Relaxed structures from a DFT study of 1,3-dimethylimidazol-2-ylidene adsorbed on bare Cu(111)

They can include metastable forms and reference structures, such as a clean host or a free molecule. Learned potentials proposed many of the starting structures, and made any amorphous part.

A slab (C5Cu64H8N2), relaxed in r2SCAN+rVV10 with the first 32 atoms held:
79
Lattice="10.07 0 0 -5.035 8.7209 0 0 0 27" pbc="T T F"
Cu 0 1.454 5
Cu 2.518 1.454 5
Cu 5.035 1.454 5
Cu 7.553 1.454 5
Cu -1.259 3.634 5
Cu 1.259 3.634 5
Cu 3.776 3.634 5
Cu 6.294 3.634 5
Cu -2.518 5.814 5
Cu 0 5.814 5
Cu 2.518 5.814 5
Cu 5.035 5.814 5
Cu -3.776 7.994 5
Cu -1.259 7.994 5
Cu 1.259 7.994 5
Cu 3.776 7.994 5
Cu 1.259 0.727 7.056
Cu 3.776 0.727 7.056
Cu 6.294 0.727 7.056
Cu 8.811 0.727 7.056
Cu 0 2.907 7.056
Cu 2.518 2.907 7.056
Cu 5.035 2.907 7.056
Cu 7.553 2.907 7.056
Cu -1.259 5.087 7.056
Cu 1.259 5.087 7.056
Cu 3.776 5.087 7.056
Cu 6.294 5.087 7.056
Cu -2.518 7.267 7.056
Cu 0 7.267 7.056
Cu 2.518 7.267 7.056
Cu 5.035 7.267 7.056
Cu 2.487 0.02 9.086
Cu 4.999 0.017 9.097
Cu 7.508 0.018 9.092
Cu 10.035 0.015 9.079
Cu 1.228 2.201 9.08
Cu 3.74 2.207 9.096
Cu 6.253 2.203 9.094
Cu 8.772 2.201 9.089
Cu -0.036 4.387 9.089
Cu 2.485 4.411 9.141
Cu 4.997 4.379 9.094
Cu 7.511 4.385 9.091
Cu 3.716 6.545 9.138
Cu -1.294 6.564 9.093
Cu 6.253 6.559 9.091
Cu 1.25 6.547 9.152
Cu -0.047 1.48 11.098
Cu 2.474 1.473 11.117
Cu 4.987 1.48 11.135
Cu 7.501 1.489 11.123
Cu 1.203 3.647 11.077
Cu -1.321 3.658 11.11
Cu 3.743 3.651 11.131
Cu 6.249 3.658 11.135
Cu -2.566 5.841 11.133
Cu -0.067 5.843 11.118
Cu 5.005 5.83 11.115
Cu -3.812 8.021 11.105
Cu -1.307 8.022 11.131
Cu 1.204 8.035 11.133
Cu 3.729 8.038 11.077
Cu 2.469 5.84 11.497
H 1.549 3.15 13.346
H 0.119 4.213 13.4
H 4.818 7.472 13.389
H 3.385 8.531 13.353
C 2.47 5.84 13.476
C 0.99 3.866 13.961
C 3.95 7.814 13.96
N 1.834 4.98 14.331
N 3.112 6.696 14.331
H 0.653 3.365 14.867
H 4.294 8.31 14.866
C 2.075 5.293 15.648
C 2.881 6.377 15.648
H 1.654 4.724 16.457
H 3.308 6.942 16.457

A slab (C5Cu64H8N2), relaxed in r2SCAN+rVV10 with the first 32 atoms held:
79
Lattice="10.07 0 0 -5.035 8.7209 0 0 0 27" pbc="T T F"
Cu 0 1.454 5
Cu 2.518 1.454 5
Cu 5.035 1.454 5
Cu 7.553 1.454 5
Cu -1.259 3.634 5
Cu 1.259 3.634 5
Cu 3.776 3.634 5
Cu 6.294 3.634 5
Cu -2.518 5.814 5
Cu 0 5.814 5
Cu 2.518 5.814 5
Cu 5.035 5.814 5
Cu -3.776 7.994 5
Cu -1.259 7.994 5
Cu 1.259 7.994 5
Cu 3.776 7.994 5
Cu 1.259 0.727 7.056
Cu 3.776 0.727 7.056
Cu 6.294 0.727 7.056
Cu 8.811 0.727 7.056
Cu 0 2.907 7.056
Cu 2.518 2.907 7.056
Cu 5.035 2.907 7.056
Cu 7.553 2.907 7.056
Cu -1.259 5.087 7.056
Cu 1.259 5.087 7.056
Cu 3.776 5.087 7.056
Cu 6.294 5.087 7.056
Cu -2.518 7.267 7.056
Cu 0 7.267 7.056
Cu 2.518 7.267 7.056
Cu 5.035 7.267 7.056
Cu 2.482 0.026 9.091
Cu 4.993 0.024 9.091
Cu 7.514 0.023 9.089
Cu 10.039 0.022 9.079
Cu 1.225 2.23 9.138
Cu 3.74 2.203 9.094
Cu 6.254 2.204 9.094
Cu 8.774 2.209 9.091
Cu 2.457 4.364 9.14
Cu 4.994 4.378 9.095
Cu 7.519 4.383 9.096
Cu -1.296 6.559 9.093
Cu 1.217 6.558 9.09
Cu 3.742 6.557 9.08
Cu 6.261 6.558 9.086
Cu -0.01 4.365 9.152
Cu -0.06 1.471 11.077
Cu 2.488 1.471 11.117
Cu 4.992 1.479 11.134
Cu 7.495 1.48 11.12
Cu -1.323 3.661 11.131
Cu 3.745 3.653 11.128
Cu 6.246 3.661 11.135
Cu -2.566 5.842 11.131
Cu 4.996 5.841 11.116
Cu -0.057 5.857 11.12
Cu 2.477 5.855 11.078
Cu -3.818 8.012 11.107
Cu -1.306 8.022 11.133
Cu 1.207 8.035 11.111
Cu 3.73 8.021 11.097
Cu 1.212 3.662 11.494
H -0.723 1.581 13.324
H 3.11 5.74 13.306
H 0.885 0.818 13.415
H 1.519 6.533 13.438
C 1.202 3.666 13.473
C 0.159 1.43 13.957
C 2.244 5.902 13.959
N 0.738 2.701 14.327
N 1.651 4.636 14.328
H -0.145 0.907 14.863
H 2.579 6.408 14.864
C 0.893 3.064 15.645
C 1.468 4.285 15.645
H 0.585 2.426 16.453
H 1.761 4.93 16.454

A slab (C5Cu64H8N2), relaxed in rev-vdW-DF2 with the first 32 atoms held:
79
Lattice="10.204 0 0 -5.102 8.8369 0 0 0 27.3591" pbc="T T F"
Cu 0 1.473 5.066
Cu 2.551 1.473 5.066
Cu 5.102 1.473 5.066
Cu 7.653 1.473 5.066
Cu -1.276 3.682 5.066
Cu 1.276 3.682 5.066
Cu 3.826 3.682 5.066
Cu 6.378 3.682 5.066
Cu -2.551 5.891 5.066
Cu 0 5.891 5.066
Cu 2.551 5.891 5.066
Cu 5.102 5.891 5.066
Cu -3.826 8.1 5.066
Cu -1.276 8.1 5.066
Cu 1.276 8.1 5.066
Cu 3.826 8.1 5.066
Cu 1.276 0.737 7.15
Cu 3.826 0.737 7.15
Cu 6.378 0.737 7.15
Cu 8.928 0.737 7.15
Cu 0 2.946 7.15
Cu 2.551 2.946 7.15
Cu 5.102 2.946 7.15
Cu 7.653 2.946 7.15
Cu -1.276 5.155 7.15
Cu 1.276 5.155 7.15
Cu 3.826 5.155 7.15
Cu 6.378 5.155 7.15
Cu -2.551 7.364 7.15
Cu 0 7.364 7.15
Cu 2.552 7.364 7.15
Cu 5.102 7.364 7.15
Cu 2.519 0.024 9.21
Cu 5.064 0.022 9.211
Cu 7.618 0.022 9.207
Cu 10.176 0.019 9.195
Cu 3.794 2.23 9.213
Cu 6.341 2.232 9.213
Cu 8.894 2.238 9.207
Cu 5.065 4.435 9.214
Cu 7.624 4.439 9.215
Cu -1.309 6.643 9.213
Cu 1.236 6.643 9.206
Cu 3.798 6.643 9.196
Cu 6.349 6.643 9.206
Cu 1.247 2.259 9.255
Cu -0.004 4.42 9.275
Cu 2.494 4.417 9.257
Cu -0.054 1.491 11.211
Cu 2.516 5.927 11.211
Cu 3.787 8.125 11.247
Cu 2.526 1.488 11.263
Cu 5.065 1.495 11.283
Cu 7.604 1.496 11.271
Cu -1.33 3.705 11.28
Cu 3.799 3.698 11.274
Cu 6.337 3.706 11.284
Cu -2.592 5.916 11.28
Cu -0.048 5.929 11.27
Cu 5.068 5.916 11.265
Cu -3.863 8.117 11.256
Cu -1.316 8.125 11.283
Cu 1.231 8.135 11.262
Cu 1.237 3.706 11.691
H -0.648 1.61 13.517
H 3.198 5.784 13.507
H 0.95 0.805 13.636
H 1.586 6.555 13.649
C 1.269 3.69 13.683
C 0.226 1.442 14.168
C 2.328 5.931 14.169
N 0.83 2.709 14.54
N 1.752 4.651 14.54
H -0.106 0.929 15.08
H 2.66 6.445 15.08
C 1.038 3.048 15.861
C 1.62 4.275 15.861
H 0.757 2.394 16.677
H 1.946 4.908 16.677

A slab (C5Cu64H8N2), relaxed in vdW-DF2 with the first 32 atoms held:
79
Lattice="10.6168 0 0 -5.3084 9.1944 0 0 0 28.4661" pbc="T T F"
Cu 0 1.533 5.271
Cu 2.655 1.533 5.271
Cu 5.308 1.533 5.271
Cu 7.963 1.533 5.271
Cu -1.327 3.831 5.271
Cu 1.327 3.831 5.271
Cu 3.981 3.831 5.271
Cu 6.636 3.831 5.271
Cu -2.655 6.13 5.271
Cu 0 6.13 5.271
Cu 2.655 6.13 5.271
Cu 5.308 6.13 5.271
Cu -3.981 8.428 5.271
Cu -1.327 8.428 5.271
Cu 1.327 8.428 5.271
Cu 3.981 8.428 5.271
Cu 1.327 0.766 7.439
Cu 3.981 0.766 7.439
Cu 6.636 0.766 7.439
Cu 9.289 0.766 7.439
Cu 0 3.065 7.439
Cu 2.655 3.065 7.439
Cu 5.308 3.065 7.439
Cu 7.963 3.065 7.439
Cu -1.327 5.363 7.439
Cu 1.327 5.363 7.439
Cu 3.981 5.363 7.439
Cu 6.636 5.363 7.439
Cu -2.655 7.662 7.439
Cu 0 7.662 7.439
Cu 2.655 7.662 7.439
Cu 5.308 7.662 7.439
Cu 2.631 0.016 9.571
Cu 5.28 0.018 9.577
Cu 7.941 0.019 9.578
Cu 10.598 0.014 9.568
Cu 1.305 2.346 9.628
Cu 3.96 2.321 9.581
Cu 6.611 2.316 9.587
Cu 9.265 2.324 9.579
Cu 0.005 4.589 9.64
Cu 2.6 4.586 9.638
Cu 5.28 4.61 9.588
Cu 7.943 4.612 9.588
Cu -1.355 6.908 9.574
Cu 1.303 6.902 9.573
Cu 3.964 6.907 9.57
Cu 6.614 6.901 9.578
Cu -0.041 1.546 11.675
Cu 2.648 1.544 11.694
Cu 5.287 1.548 11.747
Cu 7.934 1.548 11.745
Cu -1.354 3.843 11.746
Cu 3.962 3.842 11.746
Cu -2.677 6.144 11.744
Cu 5.289 6.145 11.744
Cu -0.034 6.155 11.696
Cu 2.646 6.151 11.677
Cu -4.002 8.432 11.707
Cu -1.351 8.444 11.74
Cu 3.96 8.443 11.727
Cu 1.302 8.459 11.709
Cu 6.612 3.847 11.751
Cu 1.306 3.85 12.367
H 1.919 1.037 14.321
H 0.156 1.224 14.256
H 2.436 6.468 14.26
H 0.675 6.674 14.323
C 1.297 3.85 14.412
C 1.041 1.362 14.879
C 1.549 6.339 14.881
N 1.175 2.776 15.269
N 1.401 4.926 15.27
H 0.943 0.765 15.784
H 1.652 6.934 15.787
C 1.2 3.176 16.602
C 1.342 4.528 16.603
H 1.118 2.476 17.412
H 1.404 5.23 17.414
